Relaxed surfaces of AuNa23Si12O36 (P1)

Miller indices refer to the conventional cell with roughly a = 10.5 Å, b = 10.6 Å, c = 11.4 Å, alpha = 62.5°, beta = 90.0°, gamma = 119.9°. A slab's termination, or an adsorbate's site, needn't be the most stable one. Unless it was free, the lattice is the bulk crystal's, which may come from another functional.

A (2-10) slab (2 Au, 46 Na, 72 O and 24 Si atoms), relaxed in r2SCAN with the first 48 atoms held:
144
Lattice="11.397 0 0 1.6357 15.4173 0 0 0 24.3516" pbc="T T F"
O 9.518 7.343 10.371
O 4.636 1.485 10.55
O 1.276 2.378 10.559
O 8.859 3.896 10.623
O 5.174 4.937 10.587
O 1.436 6.566 10.589
O 5.495 9.19 10.584
O 2.066 9.999 10.592
O 9.569 11.729 10.602
O 6.164 12.647 10.618
O 10.279 15.187 10.596
O 2.252 14.293 10.68
Na 2.53 0.505 10.967
Na 10.852 0.879 10.995
Na 6.693 3.281 10.971
Na 3.499 3.442 10.969
Na 10.726 5.488 10.974
Na 3.382 8.15 10.967
Na 11.696 8.521 10.97
Na 7.45 10.751 10.971
Na 4.372 11.119 11.016
Na 11.527 13.323 11.001
Na 8.436 13.715 10.995
Au 8.08 6.714 11.643
Na 8.264 0.544 12.74
Na 5.18 0.922 12.708
Na 4.928 5.585 12.727
Na 5.986 8.582 12.728
Na 0.903 3.058 12.764
Na 9.217 3.481 12.797
Na 1.89 6.001 12.776
Na 1.764 10.76 12.764
Na 10.107 11.217 12.764
Na 5.792 13.368 12.772
Na 2.715 13.696 12.879
O 4.513 15.281 13.025
O 6.959 2.404 13.145
O 11.32 9.235 13.141
O 7.793 10.09 13.134
O 7.892 14.359 13.145
O 10.401 1.534 13.153
O 3.042 4.017 13.167
O 11.046 4.955 13.185
O 3.662 7.481 13.156
Na 9.26 8.479 13.237
O 3.861 11.728 13.165
O 11.867 12.644 13.165
O 6.949 6.499 13.317
Na 11.7 8.637 7.51
Na 2.638 0.445 7.593
Na 10.918 0.856 7.561
Na 6.668 3.022 7.576
Na 3.595 3.42 7.58
Na 10.674 5.638 7.565
Na 3.416 8.224 7.558
Na 7.439 10.757 7.571
Na 4.35 11.208 7.603
Na 11.535 13.31 7.606
Na 8.413 13.716 7.585
Na 7.594 5.971 7.666
O 9.399 7.541 7.698
O 4.732 1.473 7.834
O 1.35 2.275 7.842
O 8.724 4.047 7.886
O 5.377 4.869 7.882
O 1.336 6.674 7.871
O 5.495 9.275 7.872
O 2.123 10.061 7.866
O 9.546 11.747 7.88
O 6.179 12.62 7.893
O 2.207 14.314 7.945
O 10.212 15.117 7.875
O 9.558 1.787 9.142
O 11.034 3.953 9.125
O 2.191 4.421 9.142
O 3.652 6.58 9.133
Si 9.204 8.298 9.079
Si 8.412 0.559 9.214
Si 5.346 0.954 9.218
Si 1.096 3.145 9.161
Si 9.424 3.458 9.198
Si 5.106 5.732 9.205
Si 2.047 6.088 9.179
O 6.198 7.004 9.166
Si 6.122 8.654 9.206
O 7.761 9.096 9.233
O 10.332 9.526 9.223
Si 1.893 10.847 9.24
Si 10.211 11.205 9.227
O 11.827 11.667 9.244
Si 5.963 13.449 9.245
O 7.089 14.696 9.248
O 6.967 1.408 9.265
O 3.009 12.106 9.3
Si 2.879 13.78 9.294
O 4.497 14.257 9.259
Si 2.693 0.68 14.394
O 10.193 14.325 14.415
Si 11.022 0.972 14.519
O 1.246 1.467 14.472
O 3.858 1.87 14.465
Si 3.709 3.531 14.533
O 11.952 7.02 14.547
Si 3.527 8.264 14.541
Si 11.885 8.69 14.546
O 4.69 9.491 14.472
Si 7.596 10.889 14.496
Si 4.536 11.141 14.483
O 6.123 11.663 14.532
O 8.68 12.161 14.499
Si 11.649 13.476 14.526
Si 8.6 13.847 14.485
O 12.75 14.732 14.514
Si 6.763 3.138 14.551
O 5.326 4.005 14.563
O 7.907 4.391 14.638
Si 10.846 5.746 14.558
O 9.359 6.562 14.593
O 2.099 9.138 14.634
Si 7.767 6.035 14.657
O 11.114 9.229 15.841
O 4.596 15.401 15.846
O 10.393 1.554 15.871
O 6.974 2.268 15.874
O 3.049 4.059 15.893
O 11.075 4.933 15.915
O 3.789 7.436 15.884
O 7.807 10.101 15.887
O 3.835 11.49 15.918
O 11.675 12.623 15.866
O 8.021 14.33 15.901
O 7.125 6.642 15.984
Au 4.059 13.501 15.973
Na 5.182 0.812 16.116
Na 10.032 11.182 16.141
Na 8.351 0.456 16.171
Na 0.957 3.031 16.174
Na 9.277 3.439 16.21
Na 5.019 5.573 16.226
Na 1.933 6.005 16.163
Na 5.963 8.564 16.171
Na 1.667 10.934 16.188
Na 9.103 8.168 16.315
Na 6.688 12.692 16.574

A (2-10) slab (2 Au, 46 Na, 72 O and 24 Si atoms), relaxed in r2SCAN with the first 64 atoms held:
144
Lattice="11.397 0 0 1.6357 15.4173 0 0 0 24.7891" pbc="T T F"
Si 8.431 0.575 10.292
Si 5.395 0.968 10.306
Si 9.435 3.455 10.275
Si 5.116 5.752 10.284
Si 6.139 8.646 10.286
O 7.77 9.112 10.304
O 10.353 9.525 10.3
Si 1.881 10.84 10.31
Si 10.224 11.202 10.304
O 11.834 11.687 10.317
Si 5.97 13.453 10.315
O 4.481 14.256 10.331
O 7.087 14.71 10.303
O 6.995 1.436 10.369
O 3.039 12.07 10.384
Si 2.898 13.714 10.414
O 9.518 7.343 11.436
O 4.636 1.485 11.615
O 1.276 2.378 11.624
O 5.495 9.19 11.649
O 8.859 3.896 11.688
O 5.174 4.937 11.651
O 1.436 6.566 11.654
O 2.066 9.999 11.657
O 9.569 11.729 11.667
O 6.164 12.647 11.683
O 2.252 14.293 11.745
O 10.279 15.187 11.661
Na 2.53 0.505 12.032
Na 6.693 3.281 12.036
Na 3.499 3.442 12.034
Na 10.726 5.488 12.038
Na 3.382 8.15 12.032
Na 11.696 8.521 12.035
Na 7.45 10.751 12.036
Na 10.852 0.879 12.059
Na 4.372 11.119 12.081
Na 11.527 13.323 12.066
Na 8.436 13.715 12.06
Au 8.08 6.714 12.708
Na 8.264 0.544 13.805
Na 5.18 0.922 13.773
Na 0.903 3.058 13.829
Na 4.928 5.585 13.791
Na 1.89 6.001 13.841
Na 5.986 8.582 13.793
Na 1.764 10.76 13.829
Na 10.107 11.217 13.829
Na 5.792 13.368 13.836
Na 9.217 3.481 13.861
Na 2.715 13.696 13.944
O 4.513 15.281 14.09
O 10.401 1.534 14.218
O 6.959 2.404 14.21
O 3.042 4.017 14.232
O 11.046 4.955 14.249
O 3.662 7.481 14.221
O 11.32 9.235 14.206
O 7.793 10.09 14.199
O 3.861 11.728 14.23
O 11.867 12.644 14.23
O 7.892 14.359 14.21
Na 9.26 8.479 14.302
O 6.949 6.499 14.382
Au 2.884 13.593 7.261
Na 10.871 0.955 8.554
Na 10.68 5.653 8.65
Na 3.418 8.218 8.626
Na 11.695 8.628 8.572
Na 7.447 10.748 8.647
Na 11.367 13.255 8.637
Na 8.392 13.731 8.648
Na 2.792 0.556 8.693
Na 6.68 3.05 8.657
Na 3.643 3.468 8.664
Na 4.383 11.146 8.672
Na 7.611 5.969 8.755
O 9.407 7.558 8.766
O 4.813 1.511 8.91
O 1.355 2.251 8.916
O 8.741 4.029 8.95
O 5.395 4.9 8.95
O 1.35 6.681 8.933
O 5.517 9.25 8.936
O 2.116 10.083 8.921
O 10.213 15.145 8.936
O 9.562 11.752 8.95
O 6.166 12.636 8.951
O 2.114 14.262 9.062
O 9.588 1.784 10.216
Si 1.103 3.144 10.228
O 11.044 3.951 10.183
O 2.195 4.421 10.191
Si 2.052 6.093 10.248
O 3.658 6.59 10.202
Si 9.21 8.303 10.155
O 6.222 7.003 10.25
Si 2.727 0.6 15.517
O 3.844 1.865 15.53
O 4.694 9.509 15.511
O 6.142 11.704 15.543
O 8.708 12.149 15.541
O 10.163 14.321 15.497
Si 11.028 0.959 15.591
O 1.26 1.404 15.589
Si 6.757 3.139 15.618
Si 3.703 3.517 15.601
O 5.32 4.002 15.621
Si 10.847 5.752 15.625
O 9.356 6.557 15.649
O 11.952 7.022 15.603
Si 3.537 8.289 15.602
Si 11.886 8.7 15.622
Si 7.593 10.897 15.569
Si 4.545 11.178 15.579
Si 11.615 13.478 15.59
Si 8.56 13.819 15.569
O 12.717 14.723 15.563
O 7.904 4.389 15.692
Si 7.766 6.034 15.728
O 2.098 9.15 15.692
O 4.723 15.189 16.819
O 10.366 1.551 16.921
O 6.971 2.272 16.94
O 3.791 7.449 16.938
O 11.096 9.217 16.906
O 7.827 10.026 16.895
O 11.65 12.602 16.913
O 7.932 14.317 16.948
O 3.039 4.064 16.95
O 11.071 4.927 16.975
O 7.114 6.634 17.048
O 3.955 11.627 16.978
Na 8.304 0.442 17.248
Na 5.16 0.82 17.198
Na 0.96 3.032 17.241
Na 1.94 6.031 17.234
Na 9.262 3.442 17.29
Na 5.013 5.594 17.285
Na 5.97 8.623 17.251
Na 1.831 11.08 17.254
Na 9.982 11.171 17.263
Na 5.629 13.268 17.31
Na 9.093 8.174 17.383
